Relaxed structures from a DFT study of the reaction O-H* + SiMe3(OMe) + MeNH2 → O-SiMe3* + MeOH + MeNH2 (first ligand exchange) on α-cristobalite SiO2(101) with 4.9 single silanols per nm²

They can include metastable forms and reference structures, such as a clean host or a free molecule. Learned potentials proposed many of the starting structures, and made any amorphous part.

A slab (C5H33NO65Si33), relaxed in r2SCAN+rVV10 with the first 40 atoms held:
137
Lattice="12.8567 0 0 -2.0524 12.6918 0 0 0 27.5" pbc="T T F"
H 7.08 2.814 6
H 3.353 5.987 6
H -0.375 9.16 6
H 8.755 12.333 6
H 1.73 0.184 6.474
H 10.859 3.357 6.474
H 7.132 6.53 6.474
H 3.405 9.703 6.474
O 5.86 1.102 7.332
O 2.133 4.275 7.332
O 11.262 7.448 7.332
O 7.535 10.621 7.332
Si 6.589 2.542 7.355
Si 2.862 5.715 7.355
Si -0.866 8.888 7.355
Si 8.264 12.061 7.355
Si 2.254 0.295 7.843
O 9.267 0.518 7.773
Si 11.383 3.467 7.843
O 5.539 3.691 7.773
Si 7.656 6.64 7.843
O 1.812 6.864 7.773
Si 3.929 9.813 7.843
O 10.941 10.037 7.773
O 0 2.816 7.898
O 9.129 5.989 7.898
O 5.402 9.162 7.898
O 1.675 12.335 7.898
Si 5.232 0.017 8.345
O 2.383 1.84 8.29
Si 1.505 3.19 8.345
O 11.512 5.013 8.29
Si 10.634 6.363 8.345
O 7.785 8.186 8.29
Si 6.907 9.536 8.345
O 4.058 11.358 8.29
O 7.806 2.577 8.414
O 4.078 5.75 8.414
O 0.351 8.923 8.414
O 9.481 12.096 8.414
Si 9.109 1.721 8.853
O 10.407 2.68 8.862
Si 5.377 4.892 8.856
O 6.68 5.848 8.863
Si 1.65 8.064 8.85
O 2.953 9.02 8.865
Si 10.777 11.237 8.851
O -0.774 12.189 8.865
O 5.226 0.639 9.839
O 1.526 3.847 9.81
O 10.664 7.005 9.823
O 6.93 10.178 9.822
O 1.453 7.481 10.345
O 10.549 10.662 10.344
O 8.955 1.155 10.359
O 5.193 4.333 10.362
O 0.114 2.15 11.234
O 9.169 5.357 11.22
O 5.447 8.536 11.238
Si 4.578 0.437 11.308
Si 0.864 3.588 11.25
Si 9.977 6.759 11.254
Si 6.25 9.944 11.259
O 1.711 11.726 11.309
O -0.19 4.776 11.567
O 8.968 7.974 11.582
O 5.246 11.161 11.589
O 3.599 1.669 11.657
Si 9.421 1.388 11.895
Si 5.649 4.553 11.901
Si 1.911 7.695 11.881
Si 11.047 10.851 11.872
O 3.386 7.093 12.142
O -0.349 10.201 12.067
O 10.893 0.799 12.187
O 7.121 3.941 12.165
O 9.513 2.958 12.264
O 5.778 6.126 12.265
O 2.02 9.256 12.267
O -1.674 12.409 12.267
O 5.769 0.429 12.41
Si 12.459 1.128 12.393
O 2.021 3.662 12.364
Si 8.668 4.326 12.373
O 11.124 6.75 12.397
Si 4.928 7.492 12.37
O 7.41 9.952 12.386
Si 1.182 10.638 12.387
Si -0.403 5.885 12.727
Si 8.725 9.083 12.738
O 8.355 0.613 12.829
Si 3.32 2.793 12.809
O 0.858 6.897 12.824
O 9.999 10.075 12.842
Si 5.057 12.277 12.75
O 4.604 3.794 12.865
O -0.104 1.813 13.842
O 8.907 5.031 13.829
O 5.125 8.194 13.836
O 1.395 11.297 13.84
H 0.828 1.809 14.126
O -0.715 5.14 14.145
O 8.365 8.332 14.141
O 2.927 2.157 14.223
H -0.371 4.243 14.247
H 9.816 4.989 14.157
H 8.682 7.425 14.238
H 6.037 8.218 14.157
H 4.797 10.6 14.192
O 4.899 11.558 14.199
H -1.3 8.466 14.492
H 6.192 2.057 14.583
H 1.295 10.713 14.631
H 3.629 1.594 14.764
H 4.923 0.013 14.907
H -1.167 11.513 15.096
H 1.52 7.744 15.297
H 2.902 8.853 15.326
N 4.753 0.832 15.485
C 5.962 1.661 15.573
C 11.502 8.284 15.568
H -0.966 7.283 15.767
H 10.445 8.296 15.846
C 1.991 8.563 15.848
H 6.833 1.112 15.937
O 1.13 9.702 15.915
H 5.771 2.509 16.23
C -1.14 11.296 16.166
H 4.49 0.486 16.4
Si -0.441 9.608 16.497
H 10.694 11.374 16.543
H -0.547 12.078 16.646
H 2.252 8.222 16.853
C -0.38 9.217 18.317
H 0.073 8.241 18.504
H -1.388 9.191 18.738
H 0.192 9.966 18.869

A slab (C5H33NO65Si33), relaxed in r2SCAN+rVV10 with the first 40 atoms held:
137
Lattice="12.8567 0 0 -2.0524 12.6918 0 0 0 27.5" pbc="T T F"
H 7.08 2.814 6
H 3.353 5.987 6
H -0.375 9.16 6
H 8.755 12.333 6
H 1.73 0.184 6.474
H 10.859 3.357 6.474
H 7.132 6.53 6.474
H 3.405 9.703 6.474
O 5.86 1.102 7.332
O 2.133 4.275 7.332
O 11.262 7.448 7.332
O 7.535 10.621 7.332
Si 6.589 2.542 7.355
Si 2.862 5.715 7.355
Si -0.866 8.888 7.355
Si 8.264 12.061 7.355
Si 2.254 0.295 7.843
O 9.267 0.518 7.773
Si 11.383 3.467 7.843
O 5.539 3.691 7.773
Si 7.656 6.64 7.843
O 1.812 6.864 7.773
Si 3.929 9.813 7.843
O 10.941 10.037 7.773
O 0 2.816 7.898
O 9.129 5.989 7.898
O 5.402 9.162 7.898
O 1.675 12.335 7.898
Si 5.232 0.017 8.345
O 2.383 1.84 8.29
Si 1.505 3.19 8.345
O 11.512 5.013 8.29
Si 10.634 6.363 8.345
O 7.785 8.186 8.29
Si 6.907 9.536 8.345
O 4.058 11.358 8.29
O 7.806 2.577 8.414
O 4.078 5.75 8.414
O 0.351 8.923 8.414
O 9.481 12.096 8.414
Si 9.11 1.723 8.844
Si 10.776 11.237 8.849
O 10.407 2.682 8.862
Si 5.377 4.89 8.856
O 6.68 5.846 8.864
Si 1.649 8.067 8.855
O 2.956 9.015 8.864
O -0.776 12.19 8.865
O 5.281 0.635 9.831
O 1.537 3.832 9.824
O 10.663 7.011 9.821
O 6.903 10.154 9.838
O 8.956 1.149 10.344
O 10.532 10.66 10.337
O 5.185 4.315 10.356
O 1.436 7.514 10.36
O 0.097 2.151 11.227
O 9.159 5.37 11.206
O 1.755 11.654 11.227
Si 4.608 0.367 11.271
Si 0.881 3.568 11.268
Si 9.978 6.768 11.253
O 5.479 8.522 11.332
Si 6.258 9.944 11.301
O 3.587 1.587 11.57
O -0.144 4.766 11.617
O 8.977 7.982 11.598
O 5.26 11.164 11.641
Si 9.423 1.399 11.87
Si 5.646 4.51 11.898
Si 1.905 7.71 11.898
Si 11.064 10.848 11.853
O -0.329 10.207 11.999
O 7.129 3.918 12.141
O 3.371 7.074 12.115
O 10.885 0.784 12.176
O 9.54 2.972 12.226
O -1.659 12.412 12.238
Si 8.671 4.327 12.349
O 5.74 6.073 12.288
O 2.024 9.257 12.338
O 5.748 0.391 12.418
Si 12.451 1.112 12.37
O 2.039 3.564 12.398
O 11.129 6.743 12.389
Si 4.907 7.452 12.411
O 7.444 9.971 12.405
Si 1.184 10.651 12.381
Si 3.355 2.679 12.739
Si -0.399 5.894 12.75
O 8.351 0.66 12.814
O 4.616 3.691 12.844
O 0.859 6.905 12.845
Si 8.756 9.097 12.753
O 10.031 10.089 12.845
Si 5.063 12.296 12.792
O -0.134 1.776 13.836
O 8.9 5.018 13.813
O 1.314 11.376 13.807
O 5.021 8.069 13.914
H 0.791 1.751 14.128
O 3.016 1.899 14.131
H 9.811 4.981 14.141
H 3.284 0.968 14.175
O -0.75 5.177 14.173
H 5.904 8.319 14.211
O 8.439 8.37 14.176
O 4.961 11.622 14.25
H -0.401 4.29 14.319
H 8.694 7.444 14.261
H 1.908 10.852 14.505
H 7.094 2.224 14.645
H 10.183 2.535 14.771
H 3.587 9.714 14.8
H 8.498 12.411 14.771
H 5.606 11.976 14.911
H 1.7 8.227 15.07
N 2.804 9.976 15.393
H 7.848 10.932 15.514
C 7.042 2.119 15.731
C 8.021 11.998 15.664
C 10.102 2.524 15.86
C 2.127 8.78 15.906
O 6.759 12.624 15.897
H 6.218 1.439 15.961
H 6.786 3.099 16.143
H 3.206 10.522 16.146
H 9.986 3.556 16.201
H 11.049 2.149 16.254
Si 8.649 1.512 16.436
H 2.794 8.109 16.455
H 8.69 12.127 16.52
H 1.308 9.079 16.561
C 8.602 1.477 18.299
H 7.759 0.885 18.662
H 9.516 1.046 18.714
H 8.499 2.485 18.708

A slab (C5H33NO65Si33), relaxed in r2SCAN+rVV10 with the first 40 atoms held:
137
Lattice="12.8567 0 0 -2.0524 12.6918 0 0 0 27.5" pbc="T T F"
H 7.08 2.814 6
H 3.353 5.987 6
H -0.375 9.16 6
H 8.755 12.333 6
H 1.73 0.184 6.474
H 10.859 3.357 6.474
H 7.132 6.53 6.474
H 3.405 9.703 6.474
O 5.86 1.102 7.332
O 2.133 4.275 7.332
O 11.262 7.448 7.332
O 7.535 10.621 7.332
Si 6.589 2.542 7.355
Si 2.862 5.715 7.355
Si -0.866 8.888 7.355
Si 8.264 12.061 7.355
Si 2.254 0.295 7.843
O 9.267 0.518 7.773
Si 11.383 3.467 7.843
O 5.539 3.691 7.773
Si 7.656 6.64 7.843
O 1.812 6.864 7.773
Si 3.929 9.813 7.843
O 10.941 10.037 7.773
O 0 2.816 7.898
O 9.129 5.989 7.898
O 5.402 9.162 7.898
O 1.675 12.335 7.898
Si 5.232 0.017 8.345
O 2.383 1.84 8.29
Si 1.505 3.19 8.345
O 11.512 5.013 8.29
Si 10.634 6.363 8.345
O 7.785 8.186 8.29
Si 6.907 9.536 8.345
O 4.058 11.358 8.29
O 7.806 2.577 8.414
O 4.078 5.75 8.414
O 0.351 8.923 8.414
O 9.481 12.096 8.414
Si 9.11 1.721 8.853
O 10.407 2.68 8.862
Si 5.377 4.892 8.856
O 6.68 5.848 8.862
Si 1.65 8.064 8.851
O 2.952 9.02 8.865
Si 10.777 11.238 8.851
O -0.774 12.188 8.866
O 5.226 0.633 9.842
O 1.53 3.848 9.809
O 10.666 7.007 9.822
O 6.932 10.179 9.821
O 1.452 7.484 10.347
O 10.543 10.662 10.342
O 8.956 1.156 10.36
O 5.192 4.335 10.362
O 0.12 2.147 11.232
Si 0.866 3.587 11.248
O 9.173 5.356 11.214
O 5.444 8.539 11.235
Si 4.582 0.438 11.314
Si 9.979 6.759 11.253
Si 6.249 9.946 11.256
O 1.715 11.727 11.328
O -0.19 4.774 11.561
O 8.968 7.973 11.582
O 5.247 11.166 11.582
O 3.605 1.672 11.662
Si 9.423 1.39 11.895
Si 5.651 4.557 11.902
Si 1.909 7.695 11.885
Si 11.043 10.848 11.87
O 3.385 7.096 12.144
O -0.353 10.197 12.058
O 10.896 0.803 12.187
O 7.123 3.947 12.161
O 9.514 2.96 12.263
O 5.778 6.13 12.264
O 2.015 9.255 12.275
O -1.676 12.406 12.268
O 5.773 0.43 12.417
Si 12.462 1.128 12.392
O 2.022 3.665 12.364
Si 8.67 4.329 12.369
O 11.126 6.747 12.396
Si 4.927 7.496 12.37
O 7.408 9.953 12.383
Si 1.172 10.635 12.394
Si -0.402 5.879 12.724
Si 8.721 9.082 12.736
Si 5.062 12.277 12.749
O 8.359 0.614 12.83
Si 3.322 2.799 12.81
O 0.857 6.893 12.826
O 9.998 10.071 12.843
O 4.606 3.799 12.867
O -0.097 1.815 13.84
O 8.911 5.037 13.824
O 5.126 8.2 13.834
O 1.362 11.285 13.856
H 0.836 1.813 14.122
O -0.712 5.126 14.137
O 8.357 8.333 14.139
O 2.927 2.164 14.225
H -0.376 4.225 14.231
H 9.821 4.995 14.151
H 8.679 7.428 14.242
H 6.039 8.22 14.156
H 4.822 10.592 14.188
O 4.908 11.552 14.195
H 11.351 8.243 14.596
H 1.191 10.697 14.632
H 4.894 0.004 14.818
H 3.645 1.609 14.752
H -1.325 11.363 15.014
H 2.762 8.874 15.332
H 1.448 7.685 15.367
N 4.736 0.779 15.456
H 5.61 1.292 15.506
C 11.379 8.096 15.679
H -0.997 7.136 15.878
C 1.868 8.559 15.871
O 0.941 9.646 15.871
H 10.347 8.036 16.03
C -1.405 11.145 16.082
H 10.388 11.125 16.33
Si -0.61 9.519 16.497
H -0.952 11.977 16.625
H 1.439 12.32 16.672
C 4.375 0.256 16.777
H 2.147 8.293 16.894
H 3.116 12.347 17.232
H 4.132 1.082 17.445
C -0.488 9.249 18.337
H 0 8.302 18.576
H -1.484 9.224 18.787
H 0.075 10.051 18.82

A slab (H16O64Si32), relaxed in r2SCAN+rVV10 with the first 40 atoms held:
112
Lattice="12.8567 0 0 -2.0524 12.6918 0 0 0 27.5" pbc="T T F"
H 7.08 2.814 6
H 3.353 5.987 6
H -0.375 9.16 6
H 8.755 12.333 6
H 1.73 0.184 6.474
H 10.859 3.357 6.474
H 7.132 6.53 6.474
H 3.405 9.703 6.474
O 5.86 1.102 7.332
O 2.133 4.275 7.332
O 11.262 7.448 7.332
O 7.535 10.621 7.332
Si 6.589 2.542 7.355
Si 2.862 5.715 7.355
Si -0.866 8.888 7.355
Si 8.264 12.061 7.355
Si 2.254 0.294 7.843
O 9.266 0.518 7.774
Si 11.383 3.467 7.843
O 5.539 3.691 7.774
Si 7.656 6.64 7.843
O 1.812 6.864 7.774
Si 3.929 9.813 7.843
O 10.942 10.037 7.774
O 0 2.816 7.898
O 9.129 5.989 7.898
O 5.402 9.162 7.898
O 1.675 12.335 7.898
Si 5.232 0.017 8.345
O 2.383 1.84 8.29
Si 1.505 3.19 8.345
O 11.512 5.013 8.29
Si 10.634 6.363 8.345
O 7.785 8.186 8.29
Si 6.907 9.536 8.345
O 4.058 11.358 8.29
O 7.806 2.577 8.414
O 4.078 5.75 8.414
O 0.351 8.923 8.414
O 9.48 12.096 8.414
Si 10.781 11.239 8.849
Si 9.107 1.72 8.851
O 10.408 2.675 8.864
Si 5.376 4.892 8.856
O 6.68 5.847 8.865
Si 1.647 8.066 8.851
O 2.954 9.016 8.866
O -0.773 12.194 8.863
O 5.268 0.639 9.834
O 1.541 3.841 9.818
O 10.639 7.006 9.824
O 6.935 10.152 9.836
O 8.929 1.139 10.35
O 1.41 7.507 10.347
O 10.588 10.667 10.345
O 5.178 4.327 10.358
O 0.097 2.158 11.212
O 1.788 11.629 11.238
Si 4.611 0.362 11.277
Si 0.877 3.577 11.258
O 9.206 5.355 11.272
Si 9.994 6.77 11.283
O 5.481 8.501 11.287
Si 6.291 9.903 11.29
O 3.586 1.558 11.626
O -0.147 4.772 11.606
O 8.987 7.978 11.643
O 5.272 11.119 11.617
Si 9.429 1.366 11.874
Si 5.663 4.505 11.895
Si 1.931 7.659 11.871
Si 11.089 10.878 11.869
O 3.401 7.018 12.003
O 10.897 0.747 12.122
O 7.14 3.893 12.1
O -0.303 10.234 12.081
O 9.533 2.929 12.246
O -1.619 12.444 12.239
O 5.764 6.06 12.322
O 2.075 9.216 12.306
O 5.765 0.358 12.415
Si 12.446 1.123 12.356
O 2.043 3.577 12.377
Si 8.676 4.294 12.383
O 11.18 6.778 12.38
Si 4.918 7.431 12.375
O 7.442 9.922 12.422
Si 1.236 10.596 12.365
O 8.382 0.581 12.833
Si 3.35 2.703 12.75
O 4.63 3.685 12.836
Si -0.379 5.894 12.754
O 0.907 6.873 12.842
Si 8.796 9.106 12.8
O 10.037 10.138 12.836
Si 5.08 12.255 12.75
O -0.189 1.814 13.817
O 1.408 11.302 13.829
O 8.821 4.931 13.867
O 5.087 8.032 13.873
H 4.899 8.964 14.025
H 0.717 1.783 14.157
O 2.98 1.994 14.171
H 9.717 5.073 14.199
O -0.735 5.173 14.167
O 4.86 11.51 14.191
H 3.329 1.109 14.323
H -0.416 4.275 14.303
O 8.694 8.462 14.276
H 2.248 11.157 14.277
H 8.103 7.715 14.405
H 5.526 11.661 14.866

A slab (C3H24O64Si33), relaxed in r2SCAN+rVV10 with the first 40 atoms held:
124
Lattice="12.8567 0 0 -2.0524 12.6918 0 0 0 27.5" pbc="T T F"
H 7.08 2.814 6
H 3.353 5.987 6
H -0.375 9.16 6
H 8.755 12.333 6
H 1.73 0.184 6.474
H 10.859 3.357 6.474
H 7.132 6.53 6.474
H 3.405 9.703 6.474
O 5.86 1.102 7.332
O 2.133 4.275 7.332
O 11.262 7.448 7.332
O 7.535 10.621 7.332
Si 6.589 2.542 7.355
Si 2.862 5.715 7.355
Si -0.866 8.888 7.355
Si 8.264 12.061 7.355
Si 2.254 0.295 7.843
O 9.267 0.518 7.773
Si 11.383 3.467 7.843
O 5.539 3.691 7.773
Si 7.656 6.64 7.843
O 1.812 6.864 7.773
Si 3.929 9.813 7.843
O 10.941 10.037 7.773
O 0 2.816 7.898
O 9.129 5.989 7.898
O 5.402 9.162 7.898
O 1.675 12.335 7.898
Si 5.232 0.017 8.345
O 2.383 1.84 8.29
Si 1.505 3.19 8.345
O 11.512 5.013 8.29
Si 10.634 6.363 8.345
O 7.785 8.186 8.29
Si 6.907 9.536 8.345
O 4.058 11.358 8.29
O 7.806 2.577 8.414
O 4.078 5.75 8.414
O 0.351 8.923 8.414
O 9.481 12.096 8.414
Si 10.775 11.238 8.847
Si 9.108 1.72 8.852
O 10.408 2.678 8.862
Si 5.378 4.893 8.854
O 6.681 5.848 8.863
Si 1.649 8.066 8.854
O 2.953 9.019 8.865
O -0.773 12.187 8.866
O 5.253 0.617 9.844
O 1.532 3.831 9.823
O 10.671 7.011 9.819
O 6.924 10.174 9.825
O 10.522 10.664 10.334
O 8.942 1.152 10.354
O 5.194 4.328 10.358
O 1.448 7.5 10.355
O 0.14 2.115 11.237
O 9.214 5.332 11.208
O 5.475 8.516 11.249
Si 4.622 0.383 11.31
Si 0.88 3.556 11.267
Si 9.997 6.748 11.254
Si 6.267 9.93 11.274
O 1.764 11.671 11.329
O 3.615 1.607 11.633
O -0.169 4.734 11.614
O 8.973 7.944 11.596
O 5.26 11.141 11.624
Si 9.428 1.37 11.885
Si 5.679 4.537 11.892
Si 1.924 7.679 11.892
Si 11.05 10.827 11.852
O -0.341 10.17 11.974
O 10.9 0.757 12.135
O 7.153 3.929 12.127
O 3.403 7.075 12.105
O 9.544 2.938 12.259
O 5.787 6.102 12.278
O 2.02 9.23 12.334
O -1.653 12.38 12.273
O 5.784 0.402 12.432
Si 12.456 1.088 12.378
O 2.047 3.601 12.386
Si 8.7 4.307 12.361
O 11.157 6.752 12.383
Si 4.94 7.473 12.374
O 7.436 9.931 12.391
Si 1.162 10.602 12.387
Si -0.392 5.873 12.746
O 8.373 0.607 12.832
Si 3.37 2.747 12.756
O 4.636 3.747 12.845
O 0.891 6.855 12.831
Si 8.746 9.058 12.751
O 10.023 10.05 12.834
Si 5.082 12.263 12.788
O -0.155 1.772 13.839
O 8.923 5.018 13.813
O 5.093 8.163 13.843
O 1.229 11.255 13.858
H 0.762 1.768 14.148
O 3.003 2.052 14.185
H 9.823 4.966 14.165
O -0.75 5.171 14.172
H 5.987 8.207 14.206
O 8.42 8.329 14.168
O 4.97 11.572 14.245
H -0.38 4.298 14.342
H 8.717 7.417 14.273
H 4.709 10.647 14.282
H 3.455 1.231 14.404
H 0.037 8.486 14.711
H -1.271 9.658 14.907
C -0.32 9.318 15.323
H 2.973 9.274 15.446
Si 0.943 10.682 15.404
H -0.588 12.558 15.909
C 2.55 10.051 16.091
H 3.285 10.854 16.186
H -0.515 8.926 16.324
C 0.3 12.13 16.38
H 3.096 0.231 16.495
H 2.407 9.61 17.08
H 0.014 11.814 17.386

A slab (C3H24O64Si33), relaxed in r2SCAN+rVV10 with the first 40 atoms held:
124
Lattice="12.8567 0 0 -2.0524 12.6918 0 0 0 27.5" pbc="T T F"
H 7.08 2.814 6
H 3.353 5.987 6
H -0.375 9.16 6
H 8.755 12.333 6
H 1.73 0.184 6.474
H 10.859 3.357 6.474
H 7.132 6.53 6.474
H 3.405 9.703 6.474
O 5.86 1.102 7.332
O 2.133 4.275 7.332
O 11.262 7.448 7.332
O 7.535 10.621 7.332
Si 6.589 2.542 7.355
Si 2.862 5.715 7.355
Si -0.866 8.888 7.355
Si 8.264 12.061 7.355
Si 2.254 0.295 7.843
O 9.267 0.518 7.773
Si 11.383 3.467 7.843
O 5.539 3.691 7.773
Si 7.656 6.64 7.843
O 1.812 6.864 7.773
Si 3.929 9.813 7.843
O 10.941 10.037 7.773
O 0 2.816 7.898
O 9.129 5.989 7.898
O 5.402 9.162 7.898
O 1.675 12.335 7.898
Si 5.232 0.017 8.345
O 2.383 1.84 8.29
Si 1.505 3.19 8.345
O 11.512 5.013 8.29
Si 10.634 6.363 8.345
O 7.785 8.186 8.29
Si 6.907 9.536 8.345
O 4.058 11.358 8.29
O 7.806 2.577 8.414
O 4.078 5.75 8.414
O 0.351 8.923 8.414
O 9.481 12.096 8.414
Si 9.107 1.722 8.849
O 10.408 2.678 8.863
Si 5.377 4.89 8.852
O 6.679 5.848 8.863
Si 1.65 8.064 8.854
O 2.952 9.02 8.864
Si 10.78 11.238 8.854
O -0.774 12.194 8.864
O 5.253 0.659 9.821
O 1.526 3.832 9.824
O 10.662 7.012 9.819
O 6.894 10.166 9.833
O 5.189 4.296 10.342
O 8.93 1.157 10.351
O 1.456 7.493 10.354
O 10.588 10.676 10.358
O 0.052 2.185 11.241
O 9.149 5.388 11.218
Si 9.966 6.787 11.25
O 1.726 11.695 11.232
Si 4.567 0.42 11.255
Si 0.846 3.598 11.261
O 5.431 8.559 11.315
Si 6.234 9.965 11.292
O 3.545 1.631 11.572
O -0.169 4.811 11.584
O 8.968 8.014 11.566
O 5.248 11.201 11.625
Si 9.389 1.409 11.883
Si 5.647 4.528 11.879
Si 1.915 7.702 11.895
Si 11.05 10.892 11.897
O 10.847 0.784 12.175
O 9.522 2.98 12.23
O 7.122 3.928 12.15
O 5.759 6.099 12.215
O 3.378 7.083 12.156
O -0.335 10.286 12.152
O 2.033 9.271 12.264
O -1.693 12.459 12.272
O 5.712 0.446 12.393
Si 12.399 1.152 12.389
O 2 3.611 12.396
Si 8.663 4.341 12.362
O 11.114 6.782 12.389
Si 4.923 7.468 12.41
O 7.415 9.983 12.398
Si 1.215 10.655 12.373
Si 3.325 2.743 12.732
Si -0.415 5.924 12.738
Si 8.731 9.109 12.739
O 8.312 0.671 12.833
O 4.593 3.742 12.826
O 0.847 6.929 12.836
O 9.999 10.109 12.846
Si 5.014 12.328 12.767
O -0.215 1.844 13.847
O 8.899 5.03 13.823
O 1.457 11.348 13.834
O 5.122 8.046 13.911
O 2.991 1.993 14.142
O -0.767 5.184 14.147
O 8.399 8.345 14.139
H 3.319 1.092 14.245
H 0.694 1.807 14.176
H 9.809 4.996 14.152
H 8.7 7.434 14.232
H 6.032 8.189 14.199
H 2.349 11.242 14.19
O 4.775 11.647 14.201
H -0.408 4.3 14.286
H 7.726 12.023 14.909
H 7.442 10.359 15.436
H 7.635 1.534 15.703
C 7.239 11.406 15.669
Si 5.415 11.759 15.741
C 7.145 0.798 16.346
H 4.607 9.501 16.297
H 6.076 1.023 16.354
H 7.713 11.628 16.628
C 4.501 10.493 16.744
H 3.433 10.72 16.801
H 7.521 0.943 17.361
H 4.88 10.447 17.767

A slab (C3H24O64Si33), relaxed in r2SCAN+rVV10 with the first 40 atoms held:
124
Lattice="12.8567 0 0 -2.0524 12.6918 0 0 0 27.5" pbc="T T F"
H 7.08 2.814 6
H 3.353 5.987 6
H -0.375 9.16 6
H 8.755 12.333 6
H 1.73 0.184 6.474
H 10.859 3.357 6.474
H 7.132 6.53 6.474
H 3.405 9.703 6.474
O 5.86 1.102 7.332
O 2.133 4.275 7.332
O 11.262 7.448 7.332
O 7.535 10.621 7.332
Si 6.589 2.542 7.355
Si 2.862 5.715 7.355
Si -0.866 8.888 7.355
Si 8.264 12.061 7.355
Si 2.254 0.295 7.843
O 9.267 0.518 7.773
Si 11.383 3.467 7.843
O 5.539 3.691 7.773
Si 7.656 6.64 7.843
O 1.812 6.864 7.773
Si 3.929 9.813 7.843
O 10.941 10.037 7.773
O 0 2.816 7.898
O 9.129 5.989 7.898
O 5.402 9.162 7.898
O 1.675 12.335 7.898
Si 5.232 0.017 8.345
O 2.383 1.84 8.29
Si 1.505 3.19 8.345
O 11.512 5.013 8.29
Si 10.634 6.363 8.345
O 7.785 8.186 8.29
Si 6.907 9.536 8.345
O 4.058 11.358 8.29
O 7.806 2.577 8.414
O 4.078 5.75 8.414
O 0.351 8.923 8.414
O 9.481 12.096 8.414
Si 9.108 1.722 8.847
O 10.408 2.678 8.863
Si 5.377 4.89 8.853
O 6.679 5.848 8.864
Si 1.649 8.064 8.854
O 2.953 9.019 8.864
Si 10.78 11.238 8.853
O -0.774 12.193 8.864
O 5.261 0.653 9.825
O 1.531 3.831 9.823
O 10.657 7.01 9.821
O 6.895 10.162 9.835
O 8.933 1.15 10.346
O 5.19 4.295 10.343
O 1.443 7.497 10.353
O 10.584 10.675 10.356
O 0.066 2.172 11.233
O 9.156 5.38 11.223
O 1.746 11.673 11.227
Si 4.58 0.401 11.259
Si 0.855 3.587 11.261
Si 9.971 6.779 11.256
O 5.454 8.539 11.318
Si 6.244 9.952 11.297
O 3.551 1.606 11.58
O -0.163 4.795 11.59
O 8.973 8.002 11.587
O 5.248 11.176 11.641
Si 9.399 1.398 11.875
Si 5.653 4.515 11.881
Si 1.916 7.691 11.891
Si 11.057 10.886 11.891
O 7.129 3.915 12.145
O 3.38 7.064 12.118
O -0.329 10.272 12.129
O 10.858 0.772 12.16
O 9.532 2.969 12.224
O 5.761 6.083 12.231
O 2.038 9.256 12.28
O -1.678 12.451 12.272
O 5.721 0.424 12.404
Si 12.408 1.142 12.382
O 2.012 3.595 12.394
Si 8.67 4.327 12.362
O 11.125 6.771 12.389
Si 4.92 7.452 12.403
O 7.426 9.979 12.402
Si 1.219 10.641 12.367
Si 3.333 2.723 12.735
Si -0.408 5.91 12.742
O 8.322 0.659 12.82
O 4.603 3.719 12.826
O 0.857 6.913 12.837
Si 8.741 9.107 12.75
O 10.01 10.107 12.846
Si 5.029 12.313 12.776
O -0.213 1.838 13.84
O 8.903 5.007 13.827
O 1.432 11.349 13.826
O 5.066 8.034 13.906
O 3 1.977 14.147
H 3.294 1.062 14.234
H 0.694 1.803 14.173
H 9.813 4.976 14.155
O -0.759 5.172 14.151
H 5.956 8.228 14.225
O 8.416 8.373 14.165
H 2.319 11.267 14.197
O 4.815 11.641 14.216
H -0.412 4.283 14.284
H 8.716 7.464 14.278
H 9.432 0.219 15.48
H 8.153 1.415 15.68
Si 5.195 11.802 15.829
H 6.767 9.897 15.914
C 8.52 0.45 16.036
H 5.108 9.37 16.234
H 5.241 0.49 16.277
C 5.835 10.163 16.42
H 2.849 11.471 16.588
C 3.603 12.256 16.686
H 8.789 0.561 17.089
H 6.039 10.189 17.493
H 3.761 12.416 17.755
